Relaxed structures from a DFT study of these cases:
- Ir (Fm-3m)
- pseudomorphic Ir on bare TaC(100)

They can include metastable forms and reference structures, such as a clean host or a free molecule. Learned potentials proposed many of the starting structures, and made any amorphous part.

Whole layers (C8IrTa8, net moment 0.4 μB), relaxed in r2SCAN+rVV10 with the first 4 atoms held:
17
Lattice="2.6203 -1.7468 0 1.7468 2.6203 0 0 0 37.6" pbc="T T F"
Ta 0 0 2
C 2.184 0.437 2
C 0 0 4.227
Ta 2.184 0.437 4.227
Ta 0 0 6.424
C 2.184 0.437 6.456
C 0 0 8.646
Ta 2.184 0.437 8.695
Ta 0 0 10.902
C 2.184 0.437 10.878
C 0 0 13.138
Ta 2.184 0.437 13.072
Ta 0 0 15.39
C 2.184 0.437 15.359
C 0 0 17.53
Ta 2.184 0.437 17.892
Ir 2.184 0.437 20.218

Whole layers (C8IrTa8), relaxed in r2SCAN+rVV10 with the first 4 atoms held:
17
Lattice="2.6203 -1.7468 0 1.7468 2.6203 0 0 0 37.6" pbc="T T F"
Ta 0 0 2
C 2.184 0.437 2
C 0 0 4.227
Ta 2.184 0.437 4.227
Ta 0.001 0 6.426
C 2.184 0.436 6.456
C 0.001 -0.001 8.645
Ta 2.185 0.436 8.697
Ta 0.002 -0.001 10.895
C 2.185 0.436 10.88
C 0.002 -0.001 13.129
Ta 2.185 0.436 13.058
Ta 0.002 -0.001 15.322
C 2.185 0.436 15.358
C 0.002 -0.001 17.435
Ta 2.185 0.436 17.61
Ir 0 0 19.369

Whole layers (C8IrTa8), relaxed in PBEsol with the first 4 atoms held:
17
Lattice="2.6203 -1.7468 0 1.7468 2.6203 0 0 0 37.6" pbc="T T F"
Ta 0 0 2
C 2.184 0.437 2
C 0 0 4.227
Ta 2.184 0.437 4.227
Ta 0 0 6.418
C 2.184 0.437 6.442
C 0 0 8.626
Ta 2.184 0.437 8.669
Ta 0 0 10.861
C 2.184 0.437 10.852
Ta 2.184 0.437 13.028
C 0 0 13.084
Ta 0 0 15.268
C 2.184 0.437 15.307
C 0 0 17.382
Ta 2.184 0.437 17.532
Ir 0 0 19.302

Whole layers (C8IrTa8), relaxed in rev-vdW-DF2 with the first 4 atoms held:
17
Lattice="2.6203 -1.7468 0 1.7468 2.6203 0 0 0 37.6" pbc="T T F"
Ta 0 0 2
C 2.184 0.437 2
C 0 0 4.227
Ta 2.184 0.437 4.227
Ta 0 0 6.435
C 2.184 0.437 6.462
C 0 0 8.661
Ta 2.184 0.437 8.705
Ta 0 0 10.915
C 2.184 0.437 10.902
Ta 2.184 0.437 13.093
C 0 0 13.153
Ta 0 0 15.35
C 2.184 0.437 15.393
C 0 0 17.481
Ta 2.184 0.437 17.644
Ir 0 0 19.426

Whole layers (C8IrTa8), relaxed in RPBE with the first 4 atoms held:
17
Lattice="2.6203 -1.7468 0 1.7468 2.6203 0 0 0 37.6" pbc="T T F"
Ta 0 0 2
C 2.184 0.437 2
C 0 0 4.227
Ta 2.184 0.437 4.227
Ta 0 0 6.46
C 2.184 0.437 6.487
C 0 0 8.708
Ta 2.184 0.437 8.752
Ta 0 0 10.983
C 2.184 0.437 10.97
C 0 0 13.243
Ta 2.184 0.437 13.181
Ta 0 0 15.462
C 2.184 0.437 15.504
C 0 0 17.616
Ta 2.184 0.437 17.777
Ir 0 0 19.576

Whole layers (C8Ir2Ta8), relaxed in r2SCAN+rVV10 with the first 4 atoms held:
18
Lattice="2.6203 -1.7468 0 1.7468 2.6203 0 0 0 37.6" pbc="T T F"
Ta 0 0 2
C 2.184 0.437 2
C 0 0 4.227
Ta 2.184 0.437 4.227
Ta 0 0 6.444
C 2.184 0.437 6.452
C 0 0 8.656
Ta 2.184 0.437 8.693
Ta 0 0 10.89
C 2.184 0.437 10.898
C 0 0 13.122
Ta 2.184 0.437 13.096
Ta 0 0 15.317
C 2.184 0.437 15.358
C 0 0 17.525
Ta 2.184 0.437 17.512
Ir 0 0 19.521
Ir 2.184 0.437 20.824

Whole layers (C8Ir2Ta8), relaxed in r2SCAN+rVV10 with the first 4 atoms held:
18
Lattice="2.6203 -1.7468 0 1.7468 2.6203 0 0 0 37.6" pbc="T T F"
Ta 0 0 2
C 2.184 0.437 2
C 0 0 4.227
Ta 2.184 0.437 4.227
Ta 0 0 6.463
C 2.183 0.437 6.451
C 2.62 -1.747 8.666
Ta 2.183 0.437 8.698
Ta 2.62 -1.746 10.887
C 2.183 0.437 10.923
C 2.619 -1.746 13.128
Ta 2.183 0.437 13.145
Ta 2.619 -1.746 15.357
C 2.182 0.438 15.388
C 2.619 -1.746 17.612
Ta 2.182 0.438 17.585
Ir 2.193 0.43 20.306
Ir 0.01 -0.007 21.38

Whole layers (C8Ir2Ta8), relaxed in PBEsol with the first 4 atoms held:
18
Lattice="2.6203 -1.7468 0 1.7468 2.6203 0 0 0 37.6" pbc="T T F"
Ta 0 0 2
C 2.184 0.437 2
C 0 0 4.227
Ta 2.184 0.437 4.227
Ta 0 0 6.433
C 2.184 0.437 6.44
C 0 0 8.637
Ta 2.184 0.437 8.669
Ta 0 0 10.862
C 2.184 0.437 10.868
C 0 0 13.083
Ta 2.184 0.437 13.062
Ta 0 0 15.271
C 2.184 0.437 15.308
C 0 0 17.472
Ta 2.184 0.437 17.454
Ir 0 0 19.455
Ir 2.184 0.437 20.755

Whole layers (C8Ir2Ta8), relaxed in rev-vdW-DF2 with the first 4 atoms held:
18
Lattice="2.6203 -1.7468 0 1.7468 2.6203 0 0 0 37.6" pbc="T T F"
Ta 0 0 2
C 2.184 0.437 2
C 0 0 4.227
Ta 2.184 0.437 4.227
Ta 0 0 6.451
C 2.184 0.437 6.459
C 0 0 8.671
Ta 2.184 0.437 8.704
Ta 0 0 10.912
C 2.184 0.437 10.918
C 0 0 13.148
Ta 2.184 0.437 13.125
Ta 0 0 15.348
C 2.184 0.437 15.392
C 0 0 17.565
Ta 2.184 0.437 17.557
Ir 0 0 19.567
Ir 2.184 0.437 20.933

Whole layers (C8Ir2Ta8), relaxed in RPBE with the first 4 atoms held:
18
Lattice="2.6203 -1.7468 0 1.7468 2.6203 0 0 0 37.6" pbc="T T F"
Ta 0 0 2
C 2.184 0.437 2
C 0 0 4.227
Ta 2.184 0.437 4.227
Ta 0 0 6.478
C 2.184 0.437 6.485
C 0 0 8.718
Ta 2.184 0.437 8.753
Ta 0 0 10.978
C 2.184 0.437 10.99
C 0 0 13.238
Ta 2.184 0.437 13.22
Ta 0 0 15.461
C 2.184 0.437 15.507
C 0 0 17.712
Ta 2.184 0.437 17.686
Ir 0 0 19.729
Ir 2.184 0.437 21.143

Whole layers (C8Ir3Ta8), relaxed in r2SCAN+rVV10 with the first 4 atoms held:
19
Lattice="2.6203 -1.7468 0 1.7468 2.6203 0 0 0 37.6" pbc="T T F"
Ta 0 0 2
C 2.184 0.437 2
C 0 0 4.227
Ta 2.184 0.437 4.227
Ta 2.62 -1.747 6.433
C 2.183 0.437 6.455
C 2.62 -1.746 8.65
Ta 2.183 0.437 8.696
Ta 2.619 -1.746 10.894
C 2.183 0.437 10.888
C 2.619 -1.746 13.125
Ta 2.182 0.438 13.073
Ta 2.618 -1.746 15.32
C 2.182 0.438 15.362
C 2.618 -1.745 17.474
Ta 2.181 0.438 17.564
Ir 2.615 -1.744 19.461
Ir 2.179 0.44 20.904
Ir 2.616 -1.744 22.142

Whole layers (C8Ir3Ta8), relaxed in r2SCAN+rVV10 with the first 4 atoms held:
19
Lattice="2.6203 -1.7468 0 1.7468 2.6203 0 0 0 37.6" pbc="T T F"
Ta 0 0 2
C 2.184 0.437 2
C 0 0 4.227
Ta 2.184 0.437 4.227
Ta 0.001 0 6.455
C 2.184 0.437 6.45
C 0.001 0.001 8.665
Ta 2.185 0.437 8.692
Ta 0.001 0.001 10.899
C 2.185 0.438 10.908
C 0.002 0.002 13.128
Ta 2.185 0.438 13.127
Ta 0.002 0.002 15.357
C 2.185 0.439 15.393
C 0.002 0.003 17.577
Ta 2.186 0.44 17.667
Ir 2.193 0.44 20.272
Ir 0.01 0.004 21.708
Ir 2.194 0.44 23.058

Whole layers (C8Ir3Ta8), relaxed in PBEsol with the first 4 atoms held:
19
Lattice="2.6203 -1.7468 0 1.7468 2.6203 0 0 0 37.6" pbc="T T F"
Ta 0 0 2
C 2.184 0.437 2
C 0 0 4.227
Ta 2.184 0.437 4.227
Ta 2.62 -1.747 6.425
C 2.183 0.437 6.441
C 2.62 -1.746 8.631
Ta 2.183 0.437 8.669
Ta 2.619 -1.746 10.862
C 2.183 0.437 10.859
Ta 2.182 0.438 13.043
C 2.619 -1.746 13.082
Ta 2.619 -1.746 15.27
C 2.182 0.438 15.311
C 2.618 -1.746 17.424
Ta 2.182 0.438 17.493
Ir 2.617 -1.745 19.4
Ir 2.181 0.439 20.842
Ir 2.617 -1.745 22.079

Whole layers (C8Ir3Ta8), relaxed in rev-vdW-DF2 with the first 4 atoms held:
19
Lattice="2.6203 -1.7468 0 1.7468 2.6203 0 0 0 37.6" pbc="T T F"
Ta 0 0 2
C 2.184 0.437 2
C 0 0 4.227
Ta 2.184 0.437 4.227
Ta 0 0 6.444
C 2.183 0.437 6.461
C 2.62 -1.747 8.666
Ta 2.183 0.437 8.706
Ta 2.62 -1.747 10.913
C 2.183 0.437 10.91
C 2.62 -1.746 13.15
Ta 2.183 0.437 13.109
Ta 2.619 -1.746 15.35
C 2.183 0.437 15.395
C 2.619 -1.746 17.524
Ta 2.183 0.437 17.592
Ir 2.619 -1.746 19.517
Ir 2.182 0.438 20.995
Ir 2.619 -1.746 22.257

Whole layers (C8Ir3Ta8), relaxed in RPBE with the first 4 atoms held:
19
Lattice="2.6203 -1.7468 0 1.7468 2.6203 0 0 0 37.6" pbc="T T F"
Ta 0 0 2
C 2.184 0.437 2
C 0 0 4.227
Ta 2.184 0.437 4.227
Ta 2.619 -1.746 6.472
C 2.183 0.437 6.486
C 2.618 -1.746 8.714
Ta 2.182 0.438 8.755
Ta 2.618 -1.745 10.98
C 2.181 0.438 10.983
C 2.617 -1.745 13.24
Ta 2.18 0.439 13.204
Ta 2.616 -1.744 15.463
C 2.179 0.44 15.51
C 2.615 -1.744 17.671
Ta 2.179 0.44 17.716
Ir 2.613 -1.742 19.678
Ir 2.176 0.441 21.204
Ir 2.613 -1.742 22.487
